Relaxed structures from a DFT study of the etch step (*O)SiF3 + COF2(g) → *OCOF + SiF4(g) (COF2 breaking the last Si-O back bond; once the site has reacted with 2 HF) on α-cristobalite SiO2(101) with 4.9 F per nm²

They can include metastable forms, forms that only their symmetry keeps from distorting, and reference structures, such as a clean host or a free molecule. Many lattices were held, and may come from another functional. Learned potentials proposed many of the starting structures, and made any amorphous part.

A slab (1 C, 12 F, 10 H, 57 O and 32 Si atoms), relaxed in r2SCAN+rVV10 with the first 40 atoms held:
112
Lattice="12.8567 0 0 -2.0524 12.6918 0 0 0 25" pbc="T T F"
H 7.08 2.814 6
H 3.353 5.987 6
H -0.375 9.16 6
H 8.755 12.333 6
H 1.73 0.184 6.474
H 10.859 3.357 6.474
H 7.132 6.53 6.474
H 3.405 9.703 6.474
O 5.86 1.102 7.332
O 2.133 4.275 7.332
O 11.262 7.448 7.332
O 7.535 10.621 7.332
Si 6.589 2.542 7.355
Si 2.862 5.715 7.355
Si -0.866 8.888 7.355
Si 8.264 12.061 7.355
Si 2.254 0.295 7.843
O 9.267 0.518 7.774
Si 11.383 3.467 7.843
O 5.539 3.691 7.774
Si 7.656 6.64 7.843
O 1.812 6.864 7.774
Si 3.929 9.813 7.843
O 10.941 10.037 7.774
O 0 2.816 7.898
O 9.129 5.989 7.898
O 5.402 9.162 7.898
O 1.675 12.335 7.898
Si 5.232 0.017 8.345
O 2.383 1.84 8.29
Si 1.505 3.19 8.345
O 11.512 5.013 8.29
Si 10.634 6.363 8.345
O 7.785 8.186 8.29
Si 6.907 9.536 8.345
O 4.058 11.358 8.29
O 7.806 2.577 8.414
O 4.078 5.75 8.414
O 0.351 8.923 8.414
O 9.481 12.096 8.414
Si 5.377 4.891 8.848
Si 1.651 8.066 8.845
Si 10.78 11.238 8.844
Si 9.098 1.714 8.851
O 10.407 2.668 8.871
O 6.682 5.846 8.868
O 2.956 9.019 8.868
O -0.775 12.196 8.868
O 5.263 0.657 9.823
O 1.552 3.843 9.823
O 10.673 7.01 9.827
O 6.919 10.186 9.826
O 8.877 1.12 10.346
O 5.187 4.297 10.338
O 1.457 7.475 10.333
O 10.584 10.64 10.329
Si 4.749 0.365 11.326
O 0.425 2.063 11.337
Si 1.07 3.541 11.331
O 9.46 5.239 11.289
Si 10.16 6.695 11.324
O 5.838 8.273 11.25
Si 6.411 9.79 11.303
O 2.013 11.587 11.321
O 11.11 0.639 11.666
O 3.613 1.449 11.735
O 5.234 10.821 11.737
Si 9.628 1.259 11.767
O 7.33 3.763 11.817
Si 5.837 4.372 11.819
O -0.021 4.64 11.781
O 3.588 6.957 11.823
Si 2.108 7.605 11.809
O 9.085 7.803 11.787
O -0.138 10.109 11.818
Si -1.619 10.751 11.805
H 6.795 0.163 12.204
O 9.73 2.802 12.227
Si 12.576 0.954 12.258
Si 8.827 4.134 12.272
O 5.933 5.898 12.338
Si 5.102 7.267 12.271
O 2.248 9.148 12.266
O 7.649 9.91 12.339
Si 1.356 10.489 12.292
O -1.473 12.294 12.265
O 5.936 0.561 12.395
O 2.311 3.629 12.358
O 11.398 6.743 12.357
H 4.899 10.703 12.635
Si 3.542 2.675 12.777
O 4.906 3.524 12.822
Si -0.171 5.884 12.801
O 1.15 6.801 12.825
Si 8.94 9.055 12.798
O 10.28 9.942 12.811
O 8.812 0.418 12.894
F 12.45 1.513 13.725
F 8.844 4.711 13.736
F 5.103 7.954 13.693
F 1.325 11.054 13.76
F 3.299 2.124 14.228
F -0.403 5.343 14.255
F 8.696 8.535 14.257
F 8.522 11.811 14.324
Si 7.069 12.408 14.307
F 6.041 11.248 14.533
F 7.071 2.648 14.7
O 6.179 0.744 15.417
C 6.237 1.916 15.417
F 9.045 0.742 15.484
F 5.504 2.737 16.131

A slab (1 C, 12 F, 10 H, 57 O and 32 Si atoms), relaxed in r2SCAN+rVV10 with the first 40 atoms held:
112
Lattice="12.8567 0 0 -2.0524 12.6918 0 0 0 25" pbc="T T F"
H 7.08 2.814 6
H 3.353 5.987 6
H -0.375 9.16 6
H 8.755 12.333 6
H 1.73 0.184 6.474
H 10.859 3.357 6.474
H 7.132 6.53 6.474
H 3.405 9.703 6.474
O 5.86 1.102 7.332
O 2.133 4.275 7.332
O 11.262 7.448 7.332
O 7.535 10.621 7.332
Si 6.589 2.542 7.355
Si 2.862 5.715 7.355
Si -0.866 8.888 7.355
Si 8.264 12.061 7.355
Si 2.254 0.295 7.843
O 9.267 0.518 7.774
Si 11.383 3.467 7.843
O 5.539 3.691 7.774
Si 7.656 6.64 7.843
O 1.812 6.864 7.774
Si 3.929 9.813 7.843
O 10.941 10.037 7.774
O 0 2.816 7.898
O 9.129 5.989 7.898
O 5.402 9.162 7.898
O 1.675 12.335 7.898
Si 5.232 0.017 8.345
O 2.383 1.84 8.29
Si 1.505 3.19 8.345
O 11.512 5.013 8.29
Si 10.634 6.363 8.345
O 7.785 8.186 8.29
Si 6.907 9.536 8.345
O 4.058 11.358 8.29
O 7.806 2.577 8.414
O 4.078 5.75 8.414
O 0.351 8.923 8.414
O 9.481 12.096 8.414
Si 9.101 1.716 8.85
Si 5.376 4.891 8.844
Si 1.65 8.066 8.844
Si 10.78 11.238 8.845
O 10.408 2.669 8.87
O 6.681 5.846 8.868
O 2.956 9.018 8.868
O -0.775 12.195 8.867
O 5.25 0.65 9.833
O 1.536 3.837 9.826
O 10.681 7.029 9.817
O 6.949 10.158 9.832
O 5.167 4.286 10.324
O 1.448 7.473 10.331
O 10.581 10.648 10.333
O 8.9 1.136 10.356
Si 4.648 0.398 11.312
O 0.228 2.159 11.326
Si 0.979 3.592 11.318
O 9.291 5.383 11.251
Si 10.085 6.79 11.295
O 5.685 8.375 11.316
Si 6.329 9.865 11.29
O 1.853 11.646 11.301
O 5.19 10.985 11.54
O 3.536 1.528 11.665
O -0.066 4.758 11.707
O 9.065 7.979 11.679
Si 9.562 1.389 11.802
Si 5.776 4.402 11.817
Si 2.048 7.647 11.823
Si -1.691 10.826 11.831
O 10.993 0.668 11.914
O 7.268 3.783 11.861
O 3.511 6.971 11.914
O -0.237 10.132 11.945
O 9.726 2.955 12.144
H 6.7 0.366 12.248
O 2.2 9.207 12.218
O -1.514 12.386 12.212
Si 12.514 1.031 12.318
Si 8.758 4.245 12.254
O 5.899 5.945 12.273
Si 5.036 7.295 12.316
Si 1.283 10.53 12.308
H 4.674 10.88 12.348
O 2.189 3.637 12.385
O 11.281 6.782 12.38
O 7.512 9.967 12.393
O 5.77 0.523 12.46
Si 3.46 2.713 12.761
O 4.802 3.599 12.81
Si -0.255 5.95 12.781
O 1.037 6.909 12.837
Si 8.848 9.148 12.775
O 10.129 10.121 12.842
O 8.527 0.696 12.902
F 8.822 4.832 13.711
F 12.574 1.578 13.791
F 5.086 7.869 13.783
F 1.354 11.083 13.781
C 8.476 1.081 14.216
F 3.232 2.111 14.191
F -0.46 5.345 14.213
F 8.659 8.498 14.191
F 7.916 2.3 14.326
F 4.88 10.565 14.305
F 9.74 1.188 14.703
O 7.746 0.24 14.974
F 7.263 10.843 15.196
Si 5.795 11.357 15.309
F 5.246 11.133 16.746

A slab (1 C, 12 F, 10 H, 57 O and 32 Si atoms), relaxed in r2SCAN+rVV10 with the first 40 atoms held:
112
Lattice="12.8567 0 0 -2.0524 12.6918 0 0 0 25" pbc="T T F"
H 7.08 2.814 6
H 3.353 5.987 6
H -0.375 9.16 6
H 8.755 12.333 6
H 1.73 0.184 6.474
H 10.859 3.357 6.474
H 7.132 6.53 6.474
H 3.405 9.703 6.474
O 5.86 1.102 7.332
O 2.133 4.275 7.332
O 11.262 7.448 7.332
O 7.535 10.621 7.332
Si 6.589 2.542 7.355
Si 2.862 5.715 7.355
Si -0.866 8.888 7.355
Si 8.264 12.061 7.355
Si 2.254 0.295 7.843
O 9.267 0.518 7.774
Si 11.383 3.467 7.843
O 5.539 3.691 7.774
Si 7.656 6.64 7.843
O 1.812 6.864 7.774
Si 3.929 9.813 7.843
O 10.941 10.037 7.774
O 0 2.816 7.898
O 9.129 5.989 7.898
O 5.402 9.162 7.898
O 1.675 12.335 7.898
Si 5.232 0.017 8.345
O 2.383 1.84 8.29
Si 1.505 3.19 8.345
O 11.512 5.013 8.29
Si 10.634 6.363 8.345
O 7.785 8.186 8.29
Si 6.907 9.536 8.345
O 4.058 11.358 8.29
O 7.806 2.577 8.414
O 4.078 5.75 8.414
O 0.351 8.923 8.414
O 9.481 12.096 8.414
Si 9.102 1.716 8.847
Si 5.376 4.89 8.847
Si 1.65 8.066 8.842
Si 10.78 11.238 8.844
O 10.407 2.673 8.869
O 6.681 5.845 8.867
O 2.956 9.02 8.872
O -0.774 12.195 8.867
O 5.251 0.65 9.829
O 1.541 3.844 9.823
O 10.675 7.014 9.824
O 6.929 10.158 9.837
O 8.916 1.117 10.341
O 5.172 4.288 10.33
O 1.449 7.473 10.329
O 10.586 10.64 10.328
Si 4.675 0.387 11.318
O 0.285 2.151 11.339
Si 1.014 3.592 11.326
O 9.329 5.36 11.31
Si 10.105 6.776 11.313
O 5.736 8.309 11.28
Si 6.337 9.816 11.302
O 1.9 11.619 11.285
O 3.561 1.505 11.687
O -0.033 4.752 11.732
O 9.076 7.958 11.696
O 5.132 10.84 11.686
Si 9.595 1.348 11.783
O 7.29 3.76 11.837
Si 5.798 4.373 11.82
Si 2.074 7.637 11.81
H 4.275 10.415 11.822
Si -1.664 10.807 11.818
O 11.045 0.655 11.851
O 3.535 6.954 11.871
O -0.207 10.108 11.906
O 9.738 2.911 12.15
O 2.253 9.207 12.19
O -1.473 12.365 12.203
H 6.631 0.003 12.331
Si 12.551 1.01 12.305
Si 8.775 4.198 12.274
O 5.911 5.91 12.307
Si 5.057 7.263 12.302
Si 1.304 10.516 12.291
O 5.812 0.507 12.442
O 2.239 3.645 12.373
O 11.319 6.792 12.377
O 7.538 9.967 12.373
Si 3.485 2.698 12.774
O 4.842 3.558 12.818
Si -0.224 5.956 12.792
O 1.071 6.915 12.84
Si 8.869 9.145 12.775
O 10.168 10.093 12.833
O 8.608 0.589 12.857
F 5.07 7.898 13.742
F 12.58 1.538 13.785
F 8.801 4.723 13.755
F 1.357 11.061 13.764
C 8.511 0.893 14.18
F 3.23 2.111 14.205
F -0.433 5.372 14.231
F 8.66 8.508 14.194
F 7.685 1.937 14.357
F 9.733 1.29 14.657
F 8.277 11.238 14.921
O 5.993 12.533 14.886
F 6.064 10.015 15.354
Si 6.856 11.339 15.573
F 7.018 11.597 17.102

A slab (1 C, 12 F, 10 H, 57 O and 32 Si atoms), relaxed in r2SCAN+rVV10 with the first 40 atoms held:
112
Lattice="12.8567 0 0 -2.0524 12.6918 0 0 0 25" pbc="T T F"
H 7.08 2.814 6
H 3.353 5.987 6
H -0.375 9.16 6
H 8.755 12.333 6
H 1.73 0.184 6.474
H 10.859 3.357 6.474
H 7.132 6.53 6.474
H 3.405 9.703 6.474
O 5.86 1.102 7.332
O 2.133 4.275 7.332
O 11.262 7.448 7.332
O 7.535 10.621 7.332
Si 6.589 2.542 7.355
Si 2.862 5.715 7.355
Si -0.866 8.888 7.355
Si 8.264 12.061 7.355
Si 2.254 0.295 7.843
O 9.267 0.518 7.774
Si 11.383 3.467 7.843
O 5.539 3.691 7.774
Si 7.656 6.64 7.843
O 1.812 6.864 7.774
Si 3.929 9.813 7.843
O 10.941 10.037 7.774
O 0 2.816 7.898
O 9.129 5.989 7.898
O 5.402 9.162 7.898
O 1.675 12.335 7.898
Si 5.232 0.017 8.345
O 2.383 1.84 8.29
Si 1.505 3.19 8.345
O 11.512 5.013 8.29
Si 10.634 6.363 8.345
O 7.785 8.186 8.29
Si 6.907 9.536 8.345
O 4.058 11.358 8.29
O 7.806 2.577 8.414
O 4.078 5.75 8.414
O 0.351 8.923 8.414
O 9.481 12.096 8.414
Si 9.101 1.717 8.847
Si 5.377 4.89 8.849
Si 1.651 8.066 8.843
Si 10.78 11.238 8.843
O 10.408 2.671 8.87
O 6.682 5.845 8.867
O 2.956 9.02 8.87
O -0.776 12.197 8.868
O 5.248 0.668 9.818
O 1.539 3.818 9.835
O 10.668 7.013 9.826
O 6.929 10.173 9.831
O 8.902 1.12 10.34
O 5.182 4.292 10.335
O 1.465 7.468 10.33
O 10.587 10.63 10.323
O 5.818 8.254 11.241
O 1.934 11.587 11.24
Si 4.724 0.344 11.314
O 9.453 5.271 11.316
Si 10.154 6.725 11.329
Si 6.385 9.774 11.298
O 0.37 2.102 11.416
Si 1.07 3.555 11.356
O 11.081 0.623 11.746
O 5.137 10.74 11.712
Si 9.618 1.291 11.771
O 3.635 1.45 11.764
O 7.344 3.754 11.781
Si 5.848 4.355 11.81
O 0.019 4.699 11.79
O 3.589 6.948 11.835
Si 2.122 7.62 11.8
O 9.08 7.841 11.777
O -0.164 10.071 11.843
Si -1.633 10.751 11.804
H 4.336 10.26 11.966
O 9.755 2.831 12.212
O 2.298 9.189 12.192
O -1.463 12.3 12.237
H 4.562 12.386 12.211
Si 12.559 0.945 12.306
Si 8.823 4.147 12.278
O 5.949 5.881 12.329
Si 5.111 7.242 12.278
O 7.604 9.925 12.34
Si 1.335 10.492 12.253
O 5.935 0.377 12.37
O 2.331 3.63 12.361
O 11.399 6.781 12.356
O 8.737 0.416 12.848
Si 3.559 2.679 12.805
O 4.932 3.512 12.822
Si -0.163 5.939 12.809
O 1.145 6.88 12.841
Si 8.904 9.087 12.796
O 10.242 9.979 12.812
F 8.805 4.701 13.748
F 5.115 7.926 13.697
F 1.356 11.065 13.716
F 12.47 1.428 13.804
C 8.146 0.641 14.012
F 7.903 1.949 14.186
F 3.293 2.145 14.253
F -0.39 5.399 14.263
F 8.676 8.553 14.253
F 8.737 11.719 14.512
O 5.799 12.515 14.811
Si 8.738 12.162 16.019
F 10.299 0.952 16.089
F 10.199 12.069 16.559
F 7.814 11.229 16.851

A slab (1 C, 12 F, 10 H, 57 O and 32 Si atoms), relaxed in r2SCAN+rVV10 with the first 40 atoms held:
112
Lattice="12.8567 0 0 -2.0524 12.6918 0 0 0 25" pbc="T T F"
H 7.08 2.814 6
H 3.353 5.987 6
H -0.375 9.16 6
H 8.755 12.333 6
H 1.73 0.184 6.474
H 10.859 3.357 6.474
H 7.132 6.53 6.474
H 3.405 9.703 6.474
O 5.86 1.102 7.332
O 2.133 4.275 7.332
O 11.262 7.448 7.332
O 7.535 10.621 7.332
Si 6.589 2.542 7.355
Si 2.862 5.715 7.355
Si -0.866 8.888 7.355
Si 8.264 12.061 7.355
Si 2.254 0.295 7.843
O 9.267 0.518 7.774
Si 11.383 3.467 7.843
O 5.539 3.691 7.774
Si 7.656 6.64 7.843
O 1.812 6.864 7.774
Si 3.929 9.813 7.843
O 10.941 10.037 7.774
O 0 2.816 7.898
O 9.129 5.989 7.898
O 5.402 9.162 7.898
O 1.675 12.335 7.898
Si 5.232 0.017 8.345
O 2.383 1.84 8.29
Si 1.505 3.19 8.345
O 11.512 5.013 8.29
Si 10.634 6.363 8.345
O 7.785 8.186 8.29
Si 6.907 9.536 8.345
O 4.058 11.358 8.29
O 7.806 2.577 8.414
O 4.078 5.75 8.414
O 0.351 8.923 8.414
O 9.481 12.096 8.414
Si 9.098 1.713 8.849
Si 5.377 4.892 8.845
Si 1.651 8.065 8.844
Si 10.78 11.238 8.845
O 10.406 2.669 8.871
O 6.684 5.842 8.868
O 2.954 9.02 8.866
O -0.776 12.198 8.867
O 5.239 0.663 9.825
O 1.553 3.852 9.82
O 10.663 7.003 9.831
O 6.956 10.176 9.823
O 8.881 1.11 10.338
O 5.183 4.292 10.334
O 1.459 7.463 10.329
O 10.598 10.642 10.333
Si 4.714 0.373 11.32
Si 1.05 3.585 11.326
Si 10.138 6.751 11.335
O 5.81 8.325 11.263
Si 6.361 9.853 11.296
O 1.919 11.628 11.308
O 0.399 2.113 11.355
O 9.414 5.307 11.359
O 11.108 0.65 11.674
O 5.107 10.761 11.677
Si 9.622 1.272 11.759
O 3.627 1.49 11.777
O 7.318 3.765 11.827
Si 5.838 4.405 11.809
O -0.034 4.697 11.756
O 3.586 6.969 11.836
Si 2.109 7.618 11.803
O 9.089 7.901 11.757
Si -1.635 10.784 11.818
O -0.172 10.107 11.891
H 5.082 11.697 11.933
O 9.73 2.826 12.186
O 2.235 9.167 12.231
O -1.452 12.337 12.237
O 6.017 0.428 12.273
Si 12.57 0.98 12.258
Si 8.812 4.145 12.291
O 5.949 5.936 12.294
Si 5.101 7.303 12.277
Si 1.341 10.497 12.293
O 2.292 3.677 12.36
O 11.383 6.798 12.364
O 7.592 9.987 12.35
Si 3.531 2.745 12.783
O 4.9 3.578 12.83
Si -0.186 5.931 12.792
O 1.144 6.832 12.83
Si 8.889 9.134 12.787
O 10.215 10.047 12.833
O 8.819 0.439 12.896
H 5.984 0.715 13.202
F 12.448 1.509 13.738
F 5.109 7.915 13.728
F 8.812 4.64 13.785
F 1.375 11.066 13.765
F 3.282 2.204 14.248
F -0.416 5.365 14.238
F 8.654 8.568 14.232
Si 6.993 12.569 14.379
F 8.365 11.819 14.505
F 5.823 11.591 14.733
O 6.085 1.389 14.849
F 9.047 1.042 15.425
F 4.618 0.028 15.794
C 5.391 1.075 15.756
F 5.296 1.724 16.881

A slab (1 C, 12 F, 10 H, 57 O and 32 Si atoms), relaxed in r2SCAN+rVV10 with the first 40 atoms held:
112
Lattice="12.8567 0 0 -2.0524 12.6918 0 0 0 25" pbc="T T F"
H 7.08 2.814 6
H 3.353 5.987 6
H -0.375 9.16 6
H 8.755 12.333 6
H 1.73 0.184 6.474
H 10.859 3.357 6.474
H 7.132 6.53 6.474
H 3.405 9.703 6.474
O 5.86 1.102 7.332
O 2.133 4.275 7.332
O 11.262 7.448 7.332
O 7.535 10.621 7.332
Si 6.589 2.542 7.355
Si 2.862 5.715 7.355
Si -0.866 8.888 7.355
Si 8.264 12.061 7.355
Si 2.254 0.295 7.843
O 9.267 0.518 7.774
Si 11.383 3.467 7.843
O 5.539 3.691 7.774
Si 7.656 6.64 7.843
O 1.812 6.864 7.774
Si 3.929 9.813 7.843
O 10.941 10.037 7.774
O 0 2.816 7.898
O 9.129 5.989 7.898
O 5.402 9.162 7.898
O 1.675 12.335 7.898
Si 5.232 0.017 8.345
O 2.383 1.84 8.29
Si 1.505 3.19 8.345
O 11.512 5.013 8.29
Si 10.634 6.363 8.345
O 7.785 8.186 8.29
Si 6.907 9.536 8.345
O 4.058 11.358 8.29
O 7.806 2.577 8.414
O 4.078 5.75 8.414
O 0.351 8.923 8.414
O 9.481 12.096 8.414
Si 5.378 4.892 8.846
Si 1.65 8.066 8.844
Si 10.78 11.238 8.844
Si 9.098 1.715 8.851
O 10.408 2.666 8.87
O 6.682 5.846 8.866
O 2.956 9.018 8.868
O -0.775 12.195 8.868
O 5.266 0.648 9.83
O 1.551 3.837 9.827
O 10.67 7.006 9.829
O 6.927 10.183 9.825
O 8.877 1.124 10.347
O 5.182 4.299 10.333
O 1.45 7.471 10.33
O 10.586 10.637 10.327
O 5.795 8.285 11.23
Si 4.708 0.364 11.32
O 0.35 2.085 11.321
Si 1.031 3.547 11.325
O 9.418 5.262 11.295
Si 10.136 6.708 11.323
Si 6.378 9.798 11.289
O 1.947 11.597 11.306
O 11.073 0.624 11.731
O 3.578 1.467 11.702
O 5.203 10.846 11.675
Si 9.601 1.276 11.78
O 7.309 3.767 11.824
Si 5.82 4.383 11.819
O -0.044 4.67 11.752
O 3.566 6.952 11.835
Si 2.091 7.608 11.808
O 9.075 7.84 11.764
Si -1.644 10.764 11.812
O -0.174 10.097 11.866
H 6.763 0.266 12.226
O 9.714 2.822 12.222
O 2.235 9.157 12.249
O -1.477 12.314 12.245
Si 12.554 0.964 12.266
Si 8.801 4.149 12.285
O 5.925 5.913 12.327
Si 5.084 7.275 12.265
Si 1.331 10.489 12.293
O 5.858 0.53 12.436
O 2.248 3.609 12.384
O 11.366 6.753 12.368
O 7.59 9.906 12.357
H 4.839 10.755 12.564
Si 3.511 2.681 12.762
O 4.852 3.558 12.801
Si -0.195 5.897 12.794
O 1.123 6.819 12.825
Si 8.903 9.073 12.795
O 10.219 9.996 12.816
O 8.745 0.453 12.892
F 12.48 1.518 13.739
F 8.841 4.736 13.742
F 5.093 7.969 13.683
F 1.346 11.056 13.763
F 3.315 2.102 14.212
F -0.412 5.333 14.242
F 8.678 8.528 14.248
Si 6.932 12.419 14.303
F 8.36 11.774 14.374
F 5.836 11.307 14.47
O 6.966 2.601 14.608
C 6.193 2.123 15.354
F 8.873 0.711 15.511
F 5.957 0.837 15.498
F 5.424 2.775 16.194

A slab (1 C, 12 F, 10 H, 57 O and 32 Si atoms), relaxed in r2SCAN+rVV10 with the first 40 atoms held:
112
Lattice="12.8567 0 0 -2.0524 12.6918 0 0 0 25" pbc="T T F"
H 7.08 2.814 6
H 3.353 5.987 6
H -0.375 9.16 6
H 8.755 12.333 6
H 1.73 0.184 6.474
H 10.859 3.357 6.474
H 7.132 6.53 6.474
H 3.405 9.703 6.474
O 5.86 1.102 7.332
O 2.133 4.275 7.332
O 11.262 7.448 7.332
O 7.535 10.621 7.332
Si 6.589 2.542 7.355
Si 2.862 5.715 7.355
Si -0.866 8.888 7.355
Si 8.264 12.061 7.355
Si 2.254 0.295 7.843
O 9.267 0.518 7.774
Si 11.383 3.467 7.843
O 5.539 3.691 7.774
Si 7.656 6.64 7.843
O 1.812 6.864 7.774
Si 3.929 9.813 7.843
O 10.941 10.037 7.774
O 0 2.816 7.898
O 9.129 5.989 7.898
O 5.402 9.162 7.898
O 1.675 12.335 7.898
Si 5.232 0.017 8.345
O 2.383 1.84 8.29
Si 1.505 3.19 8.345
O 11.512 5.013 8.29
Si 10.634 6.363 8.345
O 7.785 8.186 8.29
Si 6.907 9.536 8.345
O 4.058 11.358 8.29
O 7.806 2.577 8.414
O 4.078 5.75 8.414
O 0.351 8.923 8.414
O 9.481 12.096 8.414
Si 5.377 4.892 8.846
Si 1.65 8.066 8.844
Si 10.78 11.238 8.844
Si 9.098 1.715 8.852
O 10.408 2.666 8.87
O 6.683 5.845 8.867
O 2.956 9.018 8.868
O -0.775 12.195 8.868
O 5.268 0.646 9.832
O 1.551 3.837 9.826
O 10.674 7.01 9.827
O 6.926 10.183 9.825
O 8.878 1.126 10.349
O 5.177 4.302 10.334
O 1.45 7.471 10.33
O 10.586 10.636 10.327
O 5.805 8.274 11.226
Si 4.714 0.358 11.322
O 0.375 2.077 11.333
Si 1.044 3.545 11.328
O 9.445 5.246 11.281
Si 10.146 6.7 11.32
Si 6.383 9.789 11.289
O 1.952 11.591 11.302
O 11.084 0.631 11.716
O 3.585 1.46 11.708
O 5.205 10.831 11.684
Si 9.607 1.271 11.78
O 7.319 3.775 11.799
Si 5.826 4.38 11.815
O -0.036 4.661 11.762
O 3.571 6.951 11.829
Si 2.095 7.605 11.807
O 9.075 7.82 11.77
Si -1.641 10.756 11.811
O -0.17 10.092 11.86
H 6.766 0.242 12.233
O 9.712 2.813 12.235
Si 12.56 0.959 12.268
Si 8.809 4.147 12.276
O 5.923 5.906 12.336
Si 5.087 7.271 12.263
O 2.239 9.153 12.251
Si 1.334 10.485 12.29
O -1.479 12.304 12.253
O 5.864 0.519 12.439
O 2.272 3.618 12.374
O 11.377 6.751 12.364
O 7.598 9.895 12.354
H 4.849 10.735 12.576
Si 3.522 2.678 12.762
O 4.875 3.541 12.803
Si -0.188 5.893 12.797
O 1.132 6.813 12.826
Si 8.908 9.059 12.795
O 10.227 9.977 12.812
O 8.765 0.431 12.89
F 12.472 1.509 13.742
F 8.84 4.754 13.725
F 5.094 7.972 13.678
F 1.345 11.054 13.759
F 3.312 2.108 14.214
F -0.408 5.336 14.247
F 8.681 8.519 14.25
Si 6.948 12.398 14.302
F 8.373 11.746 14.372
O 7.078 2.545 14.508
F 5.844 11.292 14.467
C 6.255 2.224 15.285
F 8.895 0.683 15.516
F 5.936 0.99 15.602
F 5.505 3.037 15.991

A slab (1 C, 12 F, 10 H, 57 O and 32 Si atoms), relaxed in r2SCAN+rVV10 with the first 40 atoms held:
112
Lattice="12.8567 0 0 -2.0524 12.6918 0 0 0 25" pbc="T T F"
H 7.08 2.814 6
H 3.353 5.987 6
H -0.375 9.16 6
H 8.755 12.333 6
H 1.73 0.184 6.474
H 10.859 3.357 6.474
H 7.132 6.53 6.474
H 3.405 9.703 6.474
O 5.86 1.102 7.332
O 2.133 4.275 7.332
O 11.262 7.448 7.332
O 7.535 10.621 7.332
Si 6.589 2.542 7.355
Si 2.862 5.715 7.355
Si -0.866 8.888 7.355
Si 8.264 12.061 7.355
Si 2.254 0.295 7.843
O 9.267 0.518 7.774
Si 11.383 3.467 7.843
O 5.539 3.691 7.774
Si 7.656 6.64 7.843
O 1.812 6.864 7.774
Si 3.929 9.813 7.843
O 10.941 10.037 7.774
O 0 2.816 7.898
O 9.129 5.989 7.898
O 5.402 9.162 7.898
O 1.675 12.335 7.898
Si 5.232 0.017 8.345
O 2.383 1.84 8.29
Si 1.505 3.19 8.345
O 11.512 5.013 8.29
Si 10.634 6.363 8.345
O 7.785 8.186 8.29
Si 6.907 9.536 8.345
O 4.058 11.358 8.29
O 7.806 2.577 8.414
O 4.078 5.75 8.414
O 0.351 8.923 8.414
O 9.481 12.096 8.414
Si 5.376 4.894 8.842
Si 1.65 8.065 8.846
Si 10.78 11.238 8.845
Si 9.097 1.714 8.85
O 10.406 2.665 8.873
O 6.681 5.847 8.866
O 2.954 9.02 8.865
O -0.776 12.196 8.865
O 5.28 0.618 9.846
O 1.545 3.862 9.815
O 10.667 7.027 9.819
O 6.983 10.157 9.827
O 8.86 1.105 10.345
O 5.169 4.303 10.326
O 1.454 7.472 10.333
O 10.583 10.648 10.332
H 5.478 11.949 11.008
Si 4.646 0.423 11.33
Si 1.027 3.643 11.325
O 9.338 5.381 11.315
Si 10.094 6.805 11.311
Si 6.336 9.947 11.292
O 1.794 11.703 11.312
O 0.354 2.18 11.377
O 5.558 8.536 11.354
O 5.275 11.157 11.525
O 3.619 1.648 11.618
O 11.083 0.699 11.677
O -0.045 4.785 11.713
O 9.062 7.983 11.698
Si 9.609 1.345 11.767
O 7.283 3.843 11.841
Si 5.809 4.49 11.8
Si 2.05 7.672 11.825
Si -1.679 10.821 11.827
O 3.507 6.986 11.937
O -0.232 10.116 11.937
O 9.721 2.915 12.108
O 5.938 6.055 12.186
O 2.209 9.238 12.186
O -1.474 12.381 12.205
Si 12.547 1.025 12.263
Si 8.783 4.215 12.273
Si 5.02 7.369 12.324
Si 1.279 10.547 12.306
O 2.251 3.739 12.373
O 11.307 6.829 12.375
O 7.516 9.984 12.391
O 5.744 0.536 12.498
Si 3.519 2.81 12.735
H 4.297 12.492 12.662
O 4.842 3.721 12.833
Si -0.243 5.982 12.784
Si 8.85 9.165 12.785
O 10.139 10.125 12.838
O 8.8 0.576 12.93
O 1.045 6.941 12.85
F 12.422 1.515 13.755
F 8.851 4.722 13.761
F 5.095 7.885 13.809
F 1.341 11.081 13.784
F 3.307 2.182 14.161
F -0.465 5.369 14.211
F 8.65 8.536 14.207
Si 8.984 0.042 14.431
O 7.049 2.401 14.507
F 8.148 11.743 14.511
F 5.626 11.974 14.835
C 6.356 2.855 15.343
F 9.297 1.186 15.451
F 6.078 4.129 15.5
F 5.736 2.18 16.279
